Relaxed surfaces of Ni3Se8 (R-3)

Miller indices refer to the conventional cell with roughly a = 8.5 Å, c = 10.1 Å. A slab's termination, or an adsorbate's site, needn't be the most stable one. Unless it was free, the lattice is the bulk crystal's, which may come from another functional.

A (10-10) slab with H added as an adsorbate (1 H, 24 Ni and 64 Se atoms, net moment 1.9 μB), relaxed in r2SCAN with the first 46 atoms held:
89
Lattice="8.5273 0 0 0.0158 20.3275 0 0 0 23.8056" pbc="T T F"
Se 5.286 20.044 6.286
Se 5.308 9.598 6.434
Se 3.53 7.929 6.541
Se 2.948 20.19 6.462
Se 4.024 13.759 6.588
Se 3.022 16.782 6.576
Se 6.605 12.418 6.722
Se 5.427 16.78 6.829
Se 8.48 17.953 6.878
Se 6.243 2.913 6.961
Se 0.215 5.792 7.032
Se 0.11 8.101 7.09
Se 2.262 10.994 7.125
Ni 4.322 1.633 7.227
Ni 4.479 11.594 7.182
Ni 6.103 14.606 7.228
Se 8.46 15.56 7.184
Se 3.054 3.533 7.298
Se 5.262 6.603 7.452
Ni 2.229 14.806 7.602
Ni 2.18 18.492 8.108
Ni 6.349 18.644 8.15
Ni 6.433 8.507 8.311
Ni 2.178 8.776 8.368
Se 1.386 12.859 8.552
Se 7.575 0.381 8.714
Se 1.233 2.995 8.651
Se 7.577 10.61 8.994
Se 6.47 3.746 9.124
Ni 0.08 5.109 9.314
Se 4.246 18.979 9.449
Se 4.257 1.085 9.529
Se 2.146 6.487 9.516
Se 6.511 14.24 9.52
Ni 8.536 15.411 9.548
Se 2.125 16.431 9.488
Se 4.4 11.457 9.635
Se 4.319 9.06 9.673
Se 1.04 19.916 9.752
Se 7.397 7.174 10.065
Se 7.346 17.54 10.108
Se 1.005 9.814 10.154
Ni 6.422 1.605 10.546
Ni 2.134 1.675 10.598
Ni 2.236 11.907 10.708
Ni 6.475 11.978 10.759
Se 3.372 3.768 11.155
Se 5.499 6.429 11.246
Se 5.563 16.388 11.208
Se 3.348 13.989 11.548
Se 0.053 4.519 11.639
Se 8.467 2.121 11.691
Se 2.229 7.101 11.789
Se 0.114 12.493 11.778
Se 2.253 17.459 11.822
Ni 4.359 18.493 11.766
Se 6.359 19.701 11.817
Se 0.139 14.923 11.86
Ni 4.293 8.477 11.991
Se 6.429 9.83 12.181
Se 5.338 3.027 12.266
Se 5.325 13.197 12.588
Se 3.139 10.585 12.656
Se 3.004 0.725 12.756
Ni 2.191 4.801 12.941
Ni 6.469 5.088 12.992
Ni 6.568 15.26 13.162
Ni 2.209 15.397 13.198
Ni 2.202 19.086 13.687
Se 7.632 6.984 13.871
Se 1.319 10.034 14.001
Ni 0.053 11.935 14.08
Se 4.474 18.324 14.128
Ni 6.814 19.294 14.119
Ni 8.411 1.964 14.213
Se 2.093 2.562 14.193
Se 4.267 5.475 14.221
Se 4.155 7.786 14.275
Se 6.662 10.657 14.347
Se 4.45 15.934 14.436
Se 7.516 17.123 14.493
Se 1.392 17.103 14.735
Se 0.415 20.112 14.658
Se 0.849 5.658 14.769
Se 1.452 13.697 14.844
Se 6.211 1.196 14.921
Se 7.604 3.991 14.889
Se 7.644 13.849 15.033
H 6.676 0.947 16.299

A (10-10) slab with H added as an adsorbate (1 H, 24 Ni and 64 Se atoms, net moment 1.9 μB), relaxed in r2SCAN with the first 46 atoms held:
89
Lattice="8.5273 0 0 0.0158 20.3275 0 0 0 23.8056" pbc="T T F"
Se 5.286 20.044 6.286
Se 5.308 9.598 6.434
Se 3.53 7.929 6.541
Se 2.948 20.19 6.462
Se 4.024 13.759 6.588
Se 3.022 16.782 6.576
Se 6.605 12.418 6.722
Se 5.427 16.78 6.829
Se 8.48 17.953 6.878
Se 6.243 2.913 6.961
Se 0.215 5.792 7.032
Se 0.11 8.101 7.09
Se 2.262 10.994 7.125
Ni 4.322 1.633 7.227
Ni 4.479 11.594 7.182
Ni 6.103 14.606 7.228
Se 8.46 15.56 7.184
Se 3.054 3.533 7.298
Se 5.262 6.603 7.452
Ni 2.229 14.806 7.602
Ni 2.18 18.492 8.108
Ni 6.349 18.644 8.15
Ni 6.433 8.507 8.311
Ni 2.178 8.776 8.368
Se 1.386 12.859 8.552
Se 7.575 0.381 8.714
Se 1.233 2.995 8.651
Se 7.577 10.61 8.994
Se 6.47 3.746 9.124
Ni 0.08 5.109 9.314
Se 4.246 18.979 9.449
Se 4.257 1.085 9.529
Se 2.146 6.487 9.516
Se 6.511 14.24 9.52
Ni 8.536 15.411 9.548
Se 2.125 16.431 9.488
Se 4.4 11.457 9.635
Se 4.319 9.06 9.673
Se 1.04 19.916 9.752
Se 7.397 7.174 10.065
Se 7.346 17.54 10.108
Se 1.005 9.814 10.154
Ni 6.422 1.605 10.546
Ni 2.134 1.675 10.598
Ni 2.236 11.907 10.708
Ni 6.475 11.978 10.759
Se 3.352 3.783 11.147
Se 5.568 16.382 11.207
Se 5.498 6.437 11.251
Se 3.352 13.989 11.546
Se 0.05 4.517 11.641
Se 8.465 2.122 11.699
Se 2.222 7.108 11.787
Se 0.115 12.491 11.776
Se 2.26 17.456 11.825
Ni 4.367 18.488 11.766
Se 6.367 19.697 11.831
Se 0.144 14.921 11.858
Ni 4.29 8.483 11.993
Se 5.332 3.063 12.243
Se 6.429 9.832 12.181
Se 5.328 13.196 12.588
Se 3.139 10.588 12.655
Se 3.001 0.73 12.757
Ni 2.179 4.806 12.943
Ni 6.465 5.099 12.996
Ni 6.577 15.257 13.16
Ni 2.22 15.392 13.195
Ni 2.224 19.084 13.691
Se 7.626 6.986 13.88
Se 1.32 10.035 14.002
H 5.354 1.65 14.099
Ni 0.056 11.935 14.079
Se 4.497 18.323 14.124
Ni 6.838 19.289 14.134
Se 2.089 2.563 14.197
Se 4.254 5.484 14.222
Ni 8.41 1.949 14.252
Se 4.144 7.795 14.276
Se 6.664 10.658 14.347
Se 4.469 15.93 14.438
Se 7.538 17.118 14.483
Se 1.416 17.095 14.731
Se 0.448 20.098 14.686
Se 0.84 5.652 14.77
Se 1.458 13.696 14.841
Se 7.591 3.985 14.888
Se 7.649 13.85 15.032
Se 6.315 1.099 15.092

A (10-10) slab with O2H added as an adsorbate (1 H, 24 Ni, 2 O and 64 Se atoms, net moment 1.8 μB), relaxed in r2SCAN with the first 46 atoms held:
91
Lattice="8.5273 0 0 0.0158 20.3275 0 0 0 23.8056" pbc="T T F"
Se 5.286 20.044 6.286
Se 5.308 9.598 6.434
Se 3.53 7.929 6.541
Se 2.948 20.19 6.462
Se 4.024 13.759 6.588
Se 3.022 16.782 6.576
Se 6.605 12.418 6.722
Se 5.427 16.78 6.829
Se 8.48 17.953 6.878
Se 6.243 2.913 6.961
Se 0.215 5.792 7.032
Se 0.11 8.101 7.09
Se 2.262 10.994 7.125
Ni 4.322 1.633 7.227
Ni 4.479 11.594 7.182
Ni 6.103 14.606 7.228
Se 8.46 15.56 7.184
Se 3.054 3.533 7.298
Se 5.262 6.603 7.452
Ni 2.229 14.806 7.602
Ni 2.18 18.492 8.108
Ni 6.349 18.644 8.15
Ni 6.433 8.507 8.311
Ni 2.178 8.776 8.368
Se 1.386 12.859 8.552
Se 7.575 0.381 8.714
Se 1.233 2.995 8.651
Se 7.577 10.61 8.994
Se 6.47 3.746 9.124
Ni 0.08 5.109 9.314
Se 4.246 18.979 9.449
Se 4.257 1.085 9.529
Se 2.146 6.487 9.516
Se 6.511 14.24 9.52
Ni 8.536 15.411 9.548
Se 2.125 16.431 9.488
Se 4.4 11.457 9.635
Se 4.319 9.06 9.673
Se 1.04 19.916 9.752
Se 7.397 7.174 10.065
Se 7.346 17.54 10.108
Se 1.005 9.814 10.154
Ni 6.422 1.605 10.546
Ni 2.134 1.675 10.598
Ni 2.236 11.907 10.708
Ni 6.475 11.978 10.759
Se 3.368 3.764 11.158
Se 5.511 6.394 11.243
Se 5.566 16.376 11.21
Se 0.052 4.521 11.636
Se 3.335 14.006 11.589
Se 8.497 2.125 11.671
Se 2.234 7.07 11.798
Se 0.121 12.506 11.793
Se 2.259 17.487 11.813
Ni 4.376 18.5 11.757
Se 6.4 19.672 11.779
Se 0.141 14.936 11.861
Ni 4.327 8.436 11.993
Se 6.484 9.851 12.171
Se 5.326 2.969 12.317
Se 3.173 10.536 12.588
Se 5.335 13.232 12.594
Se 2.978 0.726 12.754
Ni 2.192 4.799 12.943
Ni 6.471 5.069 13.007
Ni 6.554 15.281 13.15
Ni 2.188 15.443 13.216
Ni 2.143 19.112 13.704
Se 7.61 6.971 13.912
Ni 8.414 1.987 14.127
Ni 0.11 12.032 14.142
Se 4.433 18.367 14.125
Ni 6.796 19.318 14.073
Se 2.104 2.587 14.186
Se 4.265 5.462 14.225
Se 4.207 7.773 14.279
Se 1.566 10.306 14.333
Se 6.772 10.633 14.357
Se 4.412 15.977 14.438
Se 7.458 17.142 14.469
Se 6.284 1.175 14.59
Se 1.344 17.145 14.728
Se 0.351 20.151 14.727
Se 0.842 5.643 14.775
Se 7.594 3.972 14.884
H 4.268 11.625 14.927
Se 1.36 13.822 14.944
Se 7.544 13.915 15
O 3.523 11.916 15.495
O 2.807 10.708 15.7

A (10-10) slab with O2H added as an adsorbate (1 H, 24 Ni, 2 O and 64 Se atoms, net moment 0.5 μB), relaxed in r2SCAN with the first 46 atoms held:
91
Lattice="8.5273 0 0 0.0158 20.3275 0 0 0 23.8056" pbc="T T F"
Se 5.286 20.044 6.286
Se 5.308 9.598 6.434
Se 3.53 7.929 6.541
Se 2.948 20.19 6.462
Se 4.024 13.759 6.588
Se 3.022 16.782 6.576
Se 6.605 12.418 6.722
Se 5.427 16.78 6.829
Se 8.48 17.953 6.878
Se 6.243 2.913 6.961
Se 0.215 5.792 7.032
Se 0.11 8.101 7.09
Se 2.262 10.994 7.125
Ni 4.322 1.633 7.227
Ni 4.479 11.594 7.182
Ni 6.103 14.606 7.228
Se 8.46 15.56 7.184
Se 3.054 3.533 7.298
Se 5.262 6.603 7.452
Ni 2.229 14.806 7.602
Ni 2.18 18.492 8.108
Ni 6.349 18.644 8.15
Ni 6.433 8.507 8.311
Ni 2.178 8.776 8.368
Se 1.386 12.859 8.552
Se 7.575 0.381 8.714
Se 1.233 2.995 8.651
Se 7.577 10.61 8.994
Se 6.47 3.746 9.124
Ni 0.08 5.109 9.314
Se 4.246 18.979 9.449
Se 4.257 1.085 9.529
Se 2.146 6.487 9.516
Se 6.511 14.24 9.52
Ni 8.536 15.411 9.548
Se 2.125 16.431 9.488
Se 4.4 11.457 9.635
Se 4.319 9.06 9.673
Se 1.04 19.916 9.752
Se 7.397 7.174 10.065
Se 7.346 17.54 10.108
Se 1.005 9.814 10.154
Ni 6.422 1.605 10.546
Ni 2.134 1.675 10.598
Ni 2.236 11.907 10.708
Ni 6.475 11.978 10.759
Se 5.487 6.411 11.224
Se 3.33 3.73 11.269
Se 5.512 16.532 11.267
Se 3.334 14.005 11.535
Se 0.044 4.552 11.641
Se 0.031 2.153 11.712
Se 2.213 7.118 11.795
Se 0.098 12.5 11.775
Se 2.208 17.418 11.839
Ni 4.346 18.605 11.803
Se 6.447 19.7 11.77
Se 0.112 14.939 11.855
Ni 4.285 8.503 11.992
Se 6.418 9.869 12.167
Se 5.324 2.971 12.365
Se 3.154 0.309 12.493
Se 3.127 10.616 12.65
Se 5.322 13.242 12.569
Ni 2.165 4.933 13.009
Ni 6.449 5.102 12.991
Ni 6.555 15.307 13.168
Ni 2.192 15.399 13.193
Se 7.546 7.057 13.821
Ni 2.2 18.996 13.752
Se 1.308 10.058 13.998
Ni 0.045 11.958 14.069
Ni 6.91 19.364 14.05
Ni 8.489 2.092 14.156
Se 4.25 5.583 14.222
Se 4.48 18.321 14.208
Se 2.137 2.874 14.29
Se 4.166 7.894 14.286
Se 6.65 10.689 14.336
Se 4.457 15.938 14.446
Se 7.511 17.166 14.471
Se 6.397 1.202 14.624
Se 0.477 20.213 14.671
Se 0.75 5.807 14.78
Se 1.459 13.703 14.819
Se 1.373 17.057 14.784
Se 7.559 4.065 14.902
Se 7.651 13.878 15.029
O 1.987 3.468 16.061
H 3.612 4.37 16.421
O 3.281 3.489 16.678

A (10-10) slab (24 Ni and 64 Se atoms, net moment 0.8 μB), relaxed in r2SCAN with the first 46 atoms held:
88
Lattice="8.5273 0 0 0.0158 20.3275 0 0 0 23.8056" pbc="T T F"
Se 5.286 20.044 6.286
Se 5.308 9.598 6.434
Se 3.53 7.929 6.541
Se 2.948 20.19 6.462
Se 4.024 13.759 6.588
Se 3.022 16.782 6.576
Se 6.605 12.418 6.722
Se 5.427 16.78 6.829
Se 8.48 17.953 6.878
Se 6.243 2.913 6.961
Se 0.215 5.792 7.032
Se 0.11 8.101 7.09
Se 2.262 10.994 7.125
Ni 4.322 1.633 7.227
Ni 4.479 11.594 7.182
Ni 6.103 14.606 7.228
Se 8.46 15.56 7.184
Se 3.054 3.533 7.298
Se 5.262 6.603 7.452
Ni 2.229 14.806 7.602
Ni 2.18 18.492 8.108
Ni 6.349 18.644 8.15
Ni 6.433 8.507 8.311
Ni 2.178 8.776 8.368
Se 1.386 12.859 8.552
Se 7.575 0.381 8.714
Se 1.233 2.995 8.651
Se 7.577 10.61 8.994
Se 6.47 3.746 9.124
Ni 0.08 5.109 9.314
Se 4.246 18.979 9.449
Se 4.257 1.085 9.529
Se 2.146 6.487 9.516
Se 6.511 14.24 9.52
Ni 8.536 15.411 9.548
Se 2.125 16.431 9.488
Se 4.4 11.457 9.635
Se 4.319 9.06 9.673
Se 1.04 19.916 9.752
Se 7.397 7.174 10.065
Se 7.346 17.54 10.108
Se 1.005 9.814 10.154
Ni 6.422 1.605 10.546
Ni 2.134 1.675 10.598
Ni 2.236 11.907 10.708
Ni 6.475 11.978 10.759
Se 3.367 3.77 11.156
Se 5.499 6.41 11.242
Se 5.564 16.373 11.196
Se 0.052 4.523 11.633
Se 3.344 13.998 11.553
Se 8.498 2.127 11.672
Se 2.225 7.099 11.791
Se 0.113 12.499 11.777
Se 2.257 17.479 11.818
Ni 4.374 18.498 11.758
Se 6.398 19.669 11.785
Se 0.136 14.932 11.858
Ni 4.293 8.474 11.993
Se 6.431 9.834 12.18
Se 5.321 2.975 12.316
Se 5.32 13.205 12.594
Se 3.141 10.591 12.653
Se 2.984 0.724 12.756
Ni 2.192 4.809 12.94
Ni 6.462 5.076 12.998
Ni 6.562 15.268 13.154
Ni 2.204 15.42 13.195
Ni 2.156 19.105 13.702
Se 7.625 6.982 13.862
Se 1.32 10.052 14.005
Ni 8.417 1.989 14.127
Ni 0.051 11.952 14.08
Se 4.453 18.352 14.123
Ni 6.808 19.306 14.076
Se 2.107 2.587 14.183
Se 4.26 5.483 14.218
Se 4.157 7.792 14.275
Se 6.662 10.667 14.344
Se 4.436 15.959 14.429
Se 7.484 17.131 14.474
Se 6.293 1.166 14.592
Se 1.366 17.128 14.727
Se 0.361 20.149 14.714
Se 0.837 5.656 14.765
Se 1.441 13.723 14.843
Se 7.591 3.985 14.873
Se 7.631 13.867 15.021
